Relaxed surfaces of InZr3C (Pm-3m)

Miller indices refer to the conventional cell with roughly a = 4.6 Å. A slab's termination, or an adsorbate's site, needn't be the most stable one. Unless it was free, the lattice is the bulk crystal's, which may come from another functional.

A (100) slab (3 C, 3 In and 9 Zr atoms), relaxed in r2SCAN with the first 5 atoms held:
15
Lattice="4.5674 0 0 0 4.5674 0 0 0 26.4186" pbc="T T F"
In 0 0 12.067
Zr 2.284 2.284 12.067
Zr 2.284 0 14.351
Zr 0 2.284 14.351
C 2.284 2.284 14.351
In 0 0 7.627
Zr 2.284 2.284 7.581
Zr 2.284 0 9.824
Zr 0 2.284 9.824
C 2.284 2.284 9.77
Zr 2.284 2.284 16.624
In 0 0 16.652
Zr 2.284 0 18.811
Zr 0 2.284 18.811
C 2.284 2.284 19.06

A (111) slab (12 C, 12 In and 36 Zr atoms), relaxed in r2SCAN:
60
Lattice="6.4593 0 0 0 11.1879 0 0 0 30.8221" pbc="T T F"
C 0 11.17 7.85
Zr 1.635 0.962 8.694
Zr 4.824 0.962 8.694
Zr 0 9.268 8.686
In 0 3.748 8.77
Zr 1.562 6.531 8.849
Zr 4.897 6.531 8.849
In 3.23 9.309 8.819
Zr 3.23 3.7 8.859
C 3.23 1.92 10.104
C 0 7.422 10.133
In 0 0.005 11.389
Zr 3.23 0.021 11.422
In 3.23 5.593 11.413
Zr 1.617 2.776 11.488
Zr 4.842 2.776 11.488
Zr 0 5.594 11.512
Zr 1.604 8.399 11.452
Zr 4.855 8.399 11.452
C 0 3.718 12.795
C 3.23 9.334 12.758
Zr 0 1.856 14.092
In 3.23 1.863 14.098
Zr 1.619 4.665 14.097
Zr 4.84 4.665 14.097
In 0 7.462 14.113
Zr 3.23 7.459 14.076
Zr 1.609 10.265 14.063
Zr 4.85 10.265 14.063
C 3.23 5.606 15.414
C 0 11.176 15.408
Zr 1.611 0.929 16.725
Zr 4.849 0.929 16.725
In 0 3.731 16.724
Zr 3.23 3.738 16.73
Zr 0 9.323 16.746
In 3.23 9.32 16.709
Zr 1.62 6.517 16.759
Zr 4.839 6.517 16.759
C 3.23 1.876 18.027
C 0 7.448 18.064
Zr 3.23 0 19.31
Zr 1.612 2.818 19.334
Zr 4.847 2.818 19.334
In 0 0.001 19.409
Zr 0 5.573 19.4
In 3.23 5.589 19.433
Zr 1.626 8.383 19.37
Zr 4.834 8.383 19.37
C 0 3.674 20.718
C 3.23 9.36 20.689
Zr 0 1.894 21.963
In 0 7.473 22.003
Zr 1.667 10.251 21.973
Zr 4.792 10.251 21.973
In 3.23 1.846 22.052
Zr 1.595 4.632 22.128
Zr 4.865 4.632 22.128
Zr 3.23 7.513 22.136
C 3.23 5.612 22.972

A (110) slab (5 C, 5 In and 15 Zr atoms), relaxed in r2SCAN:
25
Lattice="4.5674 0 0 0 6.4593 0 0 0 31.1483" pbc="T T F"
Zr 2.284 1.741 7.861
C 2.284 0.03 9.031
Zr 0 6.319 9.088
In 0 3.086 9.232
Zr 2.284 4.723 10.549
Zr 2.284 1.513 10.876
In 0 0.013 12.318
C 2.284 3.262 12.332
Zr 0 3.312 12.391
Zr 2.284 4.923 13.918
Zr 2.284 1.703 14.012
Zr 0 0.028 15.574
C 2.284 0.032 15.574
In 0 3.279 15.574
Zr 2.284 1.703 17.136
Zr 2.284 4.923 17.231
In 0 0.013 18.83
Zr 0 3.312 18.757
C 2.284 3.262 18.817
Zr 2.284 1.513 20.273
Zr 2.284 4.723 20.599
In 0 3.086 21.916
C 2.284 0.03 22.117
Zr 0 6.319 22.061
Zr 2.284 1.741 23.287

A (221) slab (14 C, 14 In and 42 Zr atoms), relaxed in r2SCAN:
70
Lattice="6.4593 0 0 0 19.378 0 0 0 25.6574" pbc="T T F"
Zr 3.23 0.216 7.45
In 0 19.351 7.625
C 3.23 2.075 8.329
Zr 1.587 16.787 8.281
Zr 4.873 16.787 8.281
Zr 1.697 7.01 8.471
Zr 4.762 7.01 8.471
C 0 11.944 8.595
Zr 3.23 4.291 8.886
Zr 0 14.018 8.862
In 0 4.42 9.048
In 3.23 14.021 8.951
Zr 1.649 11.168 9.597
Zr 4.811 11.168 9.597
Zr 1.565 1.703 9.735
Zr 4.895 1.703 9.735
C 0 16.201 9.704
C 3.23 6.396 9.865
In 3.23 18.344 10.463
In 0 8.583 10.596
Zr 0 18.316 10.647
Zr 3.23 8.546 10.763
C 3.23 10.761 11.232
C 0 1.11 11.304
Zr 1.59 15.624 11.269
Zr 4.869 15.624 11.269
Zr 1.634 5.86 11.4
Zr 4.825 5.86 11.4
In 0 12.897 11.917
In 3.23 3.209 12.028
Zr 3.23 12.902 11.969
Zr 0 3.21 12.167
C 3.23 15.057 12.746
Zr 1.615 0.538 12.829
Zr 4.845 0.538 12.829
Zr 1.615 10.227 12.829
Zr 4.845 10.227 12.829
C 0 5.398 12.912
Zr 3.23 17.245 13.49
In 0 17.246 13.629
Zr 0 7.553 13.688
In 3.23 7.558 13.74
Zr 1.596 14.594 14.257
Zr 4.864 14.594 14.257
Zr 1.64 4.83 14.389
Zr 4.82 4.83 14.389
C 0 9.694 14.425
C 3.23 19.344 14.354
Zr 0 11.908 14.894
Zr 3.23 2.138 15.011
In 3.23 11.871 15.062
In 0 2.111 15.194
C 0 14.059 15.792
Zr 1.665 18.752 15.922
Zr 4.794 18.752 15.922
C 3.23 4.253 15.953
Zr 1.581 9.286 16.06
Zr 4.878 9.286 16.06
In 3.23 16.034 16.609
In 0 6.433 16.706
Zr 3.23 6.437 16.796
Zr 0 16.163 16.771
C 3.23 8.511 17.063
Zr 1.533 13.445 17.187
Zr 4.927 13.445 17.187
C 0 18.379 17.329
Zr 1.643 3.667 17.377
Zr 4.816 3.667 17.377
In 3.23 1.104 18.032
Zr 0 0.86 18.208

A (211) slab (6 C, 6 In and 18 Zr atoms), relaxed in r2SCAN with the first 10 atoms held:
30
Lattice="6.4593 0 0 0 7.911 0 0 0 25.2556" pbc="T T F"
Zr 1.615 2.637 11.229
Zr 4.845 2.637 11.229
C 0 1.319 12.162
In 0 5.274 12.162
Zr 3.23 5.274 12.162
Zr 1.615 0 13.094
Zr 4.845 0 13.094
Zr 0 2.637 14.026
In 3.23 2.637 14.026
C 3.23 6.593 14.026
Zr 1.625 0.173 7.803
Zr 4.834 0.173 7.803
Zr 3.23 2.864 8.325
C 0 6.683 8.332
In 0 2.668 8.454
Zr 1.585 5.308 9.295
Zr 4.875 5.308 9.295
C 3.23 3.943 10.244
In 3.23 0.029 10.343
Zr 0 7.833 10.382
Zr 1.605 5.241 14.889
Zr 4.854 5.241 14.889
In 0 0.004 15.838
C 0 3.95 15.925
Zr 3.23 7.771 16.025
Zr 1.584 2.58 16.92
Zr 4.875 2.58 16.92
C 3.23 1.408 17.414
In 3.23 5.058 17.582
Zr 0 5.318 17.564

A (111) slab (6 C, 6 In and 18 Zr atoms), relaxed in r2SCAN with the first 10 atoms held:
30
Lattice="6.4593 0 0 3.2297 5.5939 0 0 0 29.5036" pbc="T T F"
C 3.23 1.865 12.774
Zr 1.615 0.932 14.093
Zr 4.845 0.932 14.093
Zr 3.23 3.729 14.093
In 6.459 3.729 14.093
C 0 0 15.411
In 3.23 1.865 16.73
Zr 6.459 1.865 16.73
Zr 4.845 4.662 16.73
Zr 8.074 4.662 16.73
C 0 0 7.833
Zr 6.459 1.883 8.721
Zr 4.86 4.653 8.721
Zr 8.059 4.653 8.721
In 3.23 1.865 8.869
C 6.459 3.729 10.122
In 0 0 11.413
Zr 4.859 2.806 11.476
Zr 8.059 2.806 11.476
Zr 6.459 5.577 11.476
C 6.459 3.729 18.038
In 0 0 19.398
Zr 4.85 2.8 19.362
Zr 8.068 2.8 19.362
Zr 6.459 5.587 19.362
C 3.23 1.865 20.675
Zr 1.647 0.951 21.947
Zr 4.812 0.951 21.947
Zr 3.23 3.692 21.947
In 6.459 3.729 22.147

A (221) slab (7 C, 7 In and 21 Zr atoms), relaxed in r2SCAN with the first 15 atoms held:
35
Lattice="6.4593 0 0 3.2297 9.689 0 0 0 24.8961" pbc="T T F"
Zr 3.23 8.612 10.545
In 6.459 8.612 10.545
C 6.459 1.077 11.306
Zr 4.845 5.921 11.306
Zr 8.074 5.921 11.306
In 3.23 3.23 12.067
Zr 6.459 3.23 12.067
Zr 1.615 0.538 12.829
Zr 4.845 0.538 12.829
C 6.459 5.383 12.829
In 3.23 7.536 13.59
Zr 6.459 7.536 13.59
C 3.23 0 14.351
Zr 1.615 4.845 14.351
Zr 4.845 4.845 14.351
Zr 3.23 0.147 7.508
In 3.23 9.607 7.579
C 3.23 2.053 8.335
Zr 4.82 7.027 8.304
Zr 8.099 7.027 8.304
Zr 3.23 4.279 8.885
In 6.459 4.362 8.985
Zr 1.563 1.677 9.721
Zr 4.896 1.677 9.721
C 3.23 6.445 9.744
Zr 3.23 2.166 14.971
In 6.459 2.132 15.109
C 3.23 4.317 15.854
Zr 4.874 9.215 15.991
Zr 8.044 9.215 15.991
In 6.459 6.387 16.667
Zr 3.23 6.439 16.781
C 3.23 8.504 17.051
Zr 1.694 3.688 17.238
Zr 4.765 3.688 17.238

A (311) slab (16 C, 16 In and 48 Zr atoms), relaxed in r2SCAN:
80
Lattice="11.1879 0 0 -3.7293 12.3687 0 0 0 26.0171" pbc="T T F"
C 5.462 11.769 7.807
Zr 7.559 0.604 8.288
In 0.164 6.789 8.326
Zr -0.975 9.822 8.342
Zr 4.785 9.855 8.285
In 2.042 0.624 8.368
Zr 0.844 3.629 8.366
Zr 6.628 3.722 8.509
Zr 5.725 6.749 8.511
C 5.665 1.796 8.831
C 3.849 7.819 8.823
Zr 2.862 5.879 9.45
Zr 1.936 9.009 9.429
Zr 1.001 12.115 9.446
Zr 6.771 12.165 9.423
Zr 3.772 2.867 9.468
Zr 8.653 5.978 9.5
In 9.321 2.816 9.608
In 7.481 8.993 9.594
C 1.875 3.942 10.221
C 0.042 10.127 10.177
In 3.755 11.25 10.911
Zr 6.478 1.898 11.009
Zr 0.966 1.992 11.035
Zr 0.03 5.057 11.003
In 5.603 5.062 11.012
Zr -0.891 8.18 10.999
Zr 4.585 8.181 11.001
Zr -1.803 11.246 11.027
C 0.015 0 11.615
C 9.31 6.185 11.611
In 3.735 1.136 12.291
Zr 9.32 1.102 12.288
Zr 2.839 4.233 12.312
Zr 8.372 4.205 12.268
In 1.879 7.304 12.277
Zr 7.438 7.311 12.26
Zr 0.999 10.42 12.264
Zr 6.519 10.412 12.276
C 7.461 2.241 13.013
C 5.591 8.441 13.005
Zr 6.534 0.27 13.741
In -0.014 3.378 13.741
Zr -0.974 6.449 13.706
Zr 4.681 6.477 13.749
In -1.87 9.546 13.726
Zr 3.732 9.58 13.73
Zr 0.865 0.262 13.753
Zr 5.614 3.371 13.758
C 3.742 4.497 14.406
C 1.85 10.682 14.402
Zr 2.755 2.502 15.018
Zr 8.468 2.501 15.016
Zr 1.835 5.625 15.014
In 7.45 5.62 15.005
Zr 0.898 8.69 14.982
Zr 6.575 8.784 15.008
Zr -0.061 11.805 14.99
In 5.568 11.801 15.106
C 1.822 0.555 15.84
C -0.011 6.74 15.796
In 5.572 1.689 16.423
In 3.732 7.866 16.409
Zr 4.4 4.704 16.517
Zr -1.908 7.816 16.55
Zr -0.072 1.674 16.588
Zr -0.997 4.803 16.567
Zr -2.866 10.936 16.571
Zr 2.552 10.886 16.594
C 9.204 2.863 17.194
C 7.388 8.886 17.186
Zr 7.327 3.933 17.506
Zr 6.424 6.96 17.508
In -0.178 10.058 17.649
Zr 8.268 0.827 17.732
Zr 2.839 0.86 17.675
In 1.701 3.893 17.691
Zr 1.021 7.053 17.651
Zr 5.493 10.078 17.73
C 3.861 11.281 18.21
